Relaxed structures from a DFT study of the etch step (*O)Si(CH3)3 + HI(g) → (*O)SiI(CH3)2 + CH4(g) (HI replacing CH3) on α-cristobalite SiO2(101) with 2.4 OSiMe3 and 2.4 OH per nm²

They can include metastable forms and reference structures, such as a clean host or a free molecule. Learned potentials proposed many of the starting structures, and made any amorphous part.

A slab (C11H45IO64Si36), relaxed in r2SCAN+rVV10 with the first 40 atoms held:
157
Lattice="12.8567 0 0 -2.0524 12.6918 0 0 0 27.5" pbc="T T F"
H 7.08 2.814 6
H 3.353 5.987 6
H -0.375 9.16 6
H 8.755 12.333 6
H 1.73 0.184 6.474
H 10.859 3.357 6.474
H 7.132 6.53 6.474
H 3.405 9.703 6.474
O 5.86 1.102 7.332
O 2.133 4.275 7.332
O 11.262 7.448 7.332
O 7.535 10.621 7.332
Si 6.589 2.542 7.355
Si 2.862 5.715 7.355
Si -0.866 8.888 7.355
Si 8.264 12.061 7.355
Si 2.254 0.295 7.843
O 9.267 0.518 7.773
Si 11.383 3.467 7.843
O 5.539 3.691 7.773
Si 7.656 6.64 7.843
O 1.812 6.864 7.773
Si 3.929 9.813 7.843
O 10.941 10.037 7.773
O 0 2.816 7.898
O 9.129 5.989 7.898
O 5.402 9.162 7.898
O 1.675 12.335 7.898
Si 5.232 0.017 8.345
O 2.383 1.84 8.29
Si 1.505 3.19 8.345
O 11.512 5.013 8.29
Si 10.634 6.363 8.345
O 7.785 8.186 8.29
Si 6.907 9.536 8.345
O 4.058 11.358 8.29
O 7.806 2.577 8.414
O 4.078 5.75 8.414
O 0.351 8.923 8.414
O 9.481 12.096 8.414
Si 9.103 1.721 8.834
Si 1.647 8.07 8.837
O 10.409 2.672 8.866
Si 5.38 4.89 8.853
O 6.681 5.849 8.864
O 2.957 9.014 8.866
Si 10.778 11.235 8.853
O -0.774 12.191 8.865
O 5.278 0.633 9.837
O 1.513 3.806 9.85
O 10.658 7.01 9.824
O 6.945 10.156 9.843
O 8.88 1.103 10.301
O 5.23 4.29 10.346
O 1.402 7.492 10.32
O 10.585 10.639 10.342
O 9.567 5.104 11.231
O 5.831 8.262 11.249
O 2.083 11.432 11.243
Si 4.812 0.208 11.322
O 0.424 1.915 11.286
Si 10.207 6.588 11.313
Si 6.481 9.739 11.332
Si 1.084 3.387 11.353
O 3.599 6.937 11.65
O 11.075 0.535 11.681
Si 9.59 1.16 11.745
Si 5.853 4.355 11.841
Si 2.11 7.538 11.766
O -0.127 10.088 11.804
Si -1.627 10.684 11.827
O 3.71 1.258 11.856
O 7.366 3.794 11.89
O 9.117 7.629 11.883
O 5.378 10.778 11.892
O -0.015 4.408 11.968
O 6.069 0.257 12.331
Si 12.534 0.884 12.289
O 9.723 2.687 12.261
O 2.359 3.436 12.341
Si 8.899 4.08 12.294
O 11.491 6.626 12.287
Si 5.061 7.257 12.259
Si 1.373 10.434 12.308
O 5.877 5.876 12.388
O 2.2 9.043 12.363
O 7.723 9.784 12.361
O -1.532 12.204 12.378
O 8.683 0.296 12.75
Si 3.603 2.532 12.847
O 4.946 3.429 12.797
Si -0.122 5.763 12.849
O 1.245 6.614 12.759
O 10.312 9.8 12.816
Si 5.288 12.09 12.841
Si 8.974 8.9 12.875
O 12.454 1.479 13.796
O 8.96 4.701 13.793
O 4.968 7.882 13.753
O 1.422 11.062 13.802
H 12.144 2.38 13.917
H 4.563 8.748 13.859
H 1.054 11.94 13.947
H 9.826 4.867 14.178
O 3.364 1.991 14.341
H 0.03 8.497 14.309
O -0.391 5.433 14.407
O 8.718 8.401 14.381
O 5.121 11.66 14.38
H 7.609 2.091 14.697
H 11.219 8.278 14.845
H 5.921 1.67 14.986
H 3.945 4.921 15.224
C -0.597 8.192 15.151
H 9.84 0.241 15.341
H 2.306 6.746 15.313
H 6.289 9.834 15.348
C 6.925 1.621 15.41
H 0.944 3.665 15.369
H 7.114 5.948 15.407
Si -0.126 6.484 15.705
H 5.271 3.9 15.77
Si 8.034 8.149 15.845
Si 5.39 12.558 15.768
Si 3.159 2.645 15.863
H 0.793 2.039 16.042
C 4.23 4.167 15.961
H 5.614 8.352 16.032
H -0.432 8.914 15.953
C 1.349 2.976 16.111
C 6.443 9.058 16.097
H 8.694 5.753 16.162
C 7.785 6.349 16.172
C 1.672 6.532 16.176
C 7.203 12.563 16.188
H 6.943 2.228 16.32
H 7.6 11.587 16.467
H 2.02 5.611 16.638
H 3.302 11.702 16.75
H 3.207 0.415 16.931
H 4.179 4.635 16.948
H 10.643 5.892 16.917
H 1.818 7.343 16.896
H 9.436 0.548 17.029
H 4.761 1.232 17.133
C 3.683 1.381 17.118
H 1.17 3.402 17.102
C 11.713 5.799 17.099
H 7.308 6.238 17.148
H 6.44 9.517 17.084
C 4.34 11.767 17.082
H 11.945 4.742 17.251
H 4.677 10.753 17.3
I 9.575 9.077 17.569
H -0.934 6.33 18.029
H 4.361 12.335 18.015
H 3.378 1.706 18.116

A slab (C11H45IO64Si36), relaxed in r2SCAN+rVV10 with the first 40 atoms held:
157
Lattice="12.8567 0 0 -2.0524 12.6918 0 0 0 27.5" pbc="T T F"
H 7.08 2.814 6
H 3.353 5.987 6
H -0.375 9.16 6
H 8.755 12.333 6
H 1.73 0.184 6.474
H 10.859 3.357 6.474
H 7.132 6.53 6.474
H 3.405 9.703 6.474
O 5.86 1.102 7.332
O 2.133 4.275 7.332
O 11.262 7.448 7.332
O 7.535 10.621 7.332
Si 6.589 2.542 7.355
Si 2.862 5.715 7.355
Si -0.866 8.888 7.355
Si 8.264 12.061 7.355
Si 2.254 0.294 7.843
O 9.266 0.518 7.774
Si 11.383 3.467 7.843
O 5.539 3.691 7.774
Si 7.656 6.64 7.843
O 1.812 6.864 7.774
Si 3.929 9.813 7.843
O 10.942 10.037 7.774
O 0 2.816 7.898
O 9.129 5.989 7.898
O 5.402 9.162 7.898
O 1.675 12.335 7.898
Si 5.232 0.017 8.345
O 2.383 1.84 8.29
Si 1.505 3.19 8.345
O 11.512 5.013 8.29
Si 10.634 6.363 8.345
O 7.785 8.186 8.29
Si 6.907 9.536 8.345
O 4.058 11.358 8.29
O 7.806 2.577 8.414
O 4.078 5.75 8.414
O 0.351 8.923 8.414
O 9.48 12.096 8.414
Si 9.102 1.721 8.833
Si 1.647 8.069 8.837
O 10.409 2.67 8.867
Si 5.379 4.89 8.854
O 6.68 5.848 8.865
O 2.957 9.014 8.866
Si 10.779 11.236 8.851
O -0.774 12.192 8.865
O 5.285 0.643 9.831
O 1.517 3.81 9.846
O 10.676 6.993 9.831
O 6.931 10.148 9.851
O 8.87 1.097 10.296
O 5.219 4.297 10.348
O 1.406 7.494 10.321
O 10.597 10.639 10.342
O 2.158 11.408 11.242
Si 4.857 0.197 11.32
O 0.473 1.902 11.288
O 9.608 5.082 11.253
Si 10.261 6.557 11.328
O 5.895 8.233 11.29
Si 1.114 3.382 11.353
Si 6.518 9.721 11.355
O 11.105 0.538 11.606
O 3.633 6.943 11.602
Si 9.616 1.147 11.722
O 7.385 3.791 11.832
Si 5.866 4.336 11.833
Si 2.139 7.525 11.755
O -0.082 10.111 11.771
Si -1.589 10.686 11.814
O 3.74 1.216 11.881
O 9.16 7.592 11.896
O 0.021 4.391 11.987
O 5.418 10.736 11.973
O 6.136 0.258 12.3
Si 12.543 0.88 12.267
O 9.735 2.665 12.256
O 2.411 3.431 12.311
Si 8.912 4.056 12.299
O 11.552 6.62 12.289
Si 5.076 7.236 12.269
O 7.794 9.777 12.345
Si 1.416 10.426 12.298
O 5.882 5.848 12.418
O 2.226 9.026 12.369
O -1.524 12.2 12.385
O 8.751 0.257 12.742
Si 3.627 2.51 12.845
O 4.987 3.384 12.794
O 1.302 6.593 12.758
O 10.379 9.774 12.808
Si -0.072 5.748 12.869
Si 9.035 8.882 12.855
Si 5.334 12.092 12.86
O 12.4 1.471 13.769
O 9.071 4.579 13.815
O 4.917 7.875 13.755
H 4.417 8.697 13.805
O 1.45 11.057 13.792
H 11.981 2.33 13.883
H 1.113 11.95 13.92
H 8.442 5.172 14.243
O 3.349 1.979 14.336
O -0.286 5.425 14.427
O 8.795 8.384 14.37
O 5.141 11.763 14.421
H 0.129 8.493 14.466
H 7.572 2.224 14.632
H 11.27 8.266 14.798
H 5.886 1.778 14.911
H 3.746 4.955 15.174
C -0.59 8.164 15.222
H 9.871 0.24 15.304
C 6.886 1.761 15.347
H 0.834 3.579 15.379
H 6.737 10.293 15.442
H 5.132 3.989 15.659
H 2.274 6.785 15.662
H 5.796 8.818 15.659
Si 7.443 0.035 15.765
Si 3.095 2.647 15.845
Si -0.177 6.43 15.759
C 4.092 4.216 15.901
Si 8.193 8.385 15.883
H 0.756 1.929 15.997
C 6.655 9.376 16.023
C 1.273 2.885 16.097
H -0.503 8.862 16.059
C 9.258 0.132 16.202
H 6.883 2.392 16.241
C 1.556 6.481 16.428
I 7.472 6.073 16.473
H 10.499 5.655 16.641
H 9.426 1.024 16.813
H 1.882 5.528 16.84
H 9.881 9.879 16.831
H 3.358 11.807 16.815
H 7.572 11.966 16.766
H 4.075 4.69 16.884
H 3.268 0.442 16.951
C 11.523 5.702 17.015
H 4.772 1.349 17.143
C 3.687 1.437 17.123
H 1.079 3.269 17.103
H 10.313 8.193 17.147
C 9.485 8.896 17.103
H 6.492 9.632 17.071
C 4.395 11.943 17.125
H 11.835 4.679 17.241
H 1.601 7.223 17.231
H 4.793 10.959 17.375
H 11.521 6.262 17.954
H 4.4 12.547 18.035
H 3.361 1.762 18.114
H 9.037 8.964 18.097

A slab (C11H45IO64Si36), relaxed in r2SCAN+rVV10 with the first 40 atoms held:
157
Lattice="12.8567 0 0 -2.0524 12.6918 0 0 0 27.5" pbc="T T F"
H 7.08 2.814 6
H 3.353 5.987 6
H -0.375 9.16 6
H 8.755 12.333 6
H 1.73 0.184 6.474
H 10.859 3.357 6.474
H 7.132 6.53 6.474
H 3.405 9.703 6.474
O 5.86 1.102 7.332
O 2.133 4.275 7.332
O 11.262 7.448 7.332
O 7.535 10.621 7.332
Si 6.589 2.542 7.355
Si 2.862 5.715 7.355
Si -0.866 8.888 7.355
Si 8.264 12.061 7.355
Si 2.254 0.295 7.843
O 9.267 0.518 7.773
Si 11.383 3.467 7.843
O 5.539 3.691 7.773
Si 7.656 6.64 7.843
O 1.812 6.864 7.773
Si 3.929 9.813 7.843
O 10.941 10.037 7.773
O 0 2.816 7.898
O 9.129 5.989 7.898
O 5.402 9.162 7.898
O 1.675 12.335 7.898
Si 5.232 0.017 8.345
O 2.383 1.84 8.29
Si 1.505 3.19 8.345
O 11.512 5.013 8.29
Si 10.634 6.363 8.345
O 7.785 8.186 8.29
Si 6.907 9.536 8.345
O 4.058 11.358 8.29
O 7.806 2.577 8.414
O 4.078 5.75 8.414
O 0.351 8.923 8.414
O 9.481 12.096 8.414
Si 9.103 1.722 8.837
Si 5.376 4.891 8.846
Si 1.648 8.07 8.836
O 10.409 2.672 8.866
O 6.682 5.844 8.866
O 2.958 9.015 8.865
Si 10.779 11.235 8.855
O -0.774 12.19 8.865
O 5.285 0.631 9.838
O 10.665 6.998 9.831
O 6.946 10.152 9.844
O 1.514 3.801 9.852
O 8.887 1.121 10.313
O 5.178 4.291 10.33
O 1.423 7.485 10.318
O 10.594 10.639 10.346
O 9.641 5.048 11.236
O 5.92 8.196 11.239
O 2.145 11.382 11.223
Si 4.856 0.165 11.322
O 0.505 1.871 11.295
Si 10.276 6.533 11.326
Si 6.527 9.69 11.334
Si 1.136 3.356 11.362
O 3.654 6.938 11.614
O 11.106 0.574 11.653
O 7.388 3.765 11.7
Si 9.603 1.143 11.756
Si 5.873 4.309 11.789
Si 2.154 7.511 11.753
O -0.093 10.096 11.781
Si -1.602 10.667 11.826
O 3.748 1.183 11.902
O 9.166 7.532 11.948
O 5.408 10.683 11.942
O 0.037 4.344 12.026
Si 5.115 7.212 12.243
O 6.132 0.202 12.307
Si 12.562 0.878 12.295
O 2.444 3.412 12.307
Si 8.878 4.049 12.26
O 11.578 6.587 12.269
O 7.795 9.739 12.329
Si 1.409 10.409 12.296
O 9.672 2.647 12.354
O 5.914 5.817 12.388
O 2.219 9.008 12.372
O -1.543 12.175 12.409
O 8.742 0.2 12.731
O 1.327 6.552 12.737
Si 3.66 2.492 12.848
O 5.027 3.354 12.77
O 10.368 9.739 12.806
Si 5.331 12.025 12.849
Si -0.053 5.723 12.874
Si 9.026 8.852 12.876
O 5.029 7.835 13.739
O 12.466 1.487 13.793
O 8.882 4.66 13.763
H 4.602 8.691 13.849
O 1.463 11.052 13.783
H 12.065 2.353 13.909
H 8.523 5.544 13.885
H 1.1 11.933 13.919
H 0.089 8.503 14.25
O 3.412 1.998 14.355
O -0.277 5.453 14.443
O 8.736 8.367 14.385
O 5.154 11.635 14.397
H 7.678 2.07 14.672
H 11.295 8.285 14.831
H 5.979 1.667 14.931
C -0.514 8.22 15.117
H 4.02 4.943 15.159
H 9.888 0.177 15.343
H 2.409 6.813 15.281
C 6.974 1.617 15.375
H 1.015 3.704 15.382
H 6.33 9.813 15.438
H 7.171 5.936 15.642
H 5.351 3.918 15.696
Si -0.018 6.531 15.707
Si 5.423 12.558 15.768
Si 3.232 2.686 15.865
C 4.318 4.204 15.907
Si 8.12 8.167 15.888
H -0.337 8.971 15.889
H 5.69 8.273 16.018
H 0.871 2.087 16.072
C 1.429 3.025 16.128
H 8.877 5.784 16.108
C 6.492 9.001 16.146
C 1.786 6.612 16.156
C 7.233 12.561 16.201
H 6.979 2.237 16.276
C 7.967 6.361 16.265
H 7.609 11.599 16.549
H 2.149 5.704 16.634
H 3.341 11.697 16.762
H 4.294 4.693 16.884
H 1.932 7.439 16.859
H 3.275 0.488 16.993
H 9.464 0.595 17
H 10.785 5.948 16.972
H 4.848 1.28 17.131
C 3.773 1.449 17.14
H 1.258 3.459 17.116
C 11.859 5.884 17.144
C 4.376 11.783 17.095
H 6.448 9.404 17.157
H -0.747 4.836 17.326
H 7.661 6.239 17.306
H 4.73 10.778 17.328
I 9.677 9.205 17.517
H 4.388 12.365 18.019
H 3.5 1.808 18.136
H -0.781 6.452 18.051
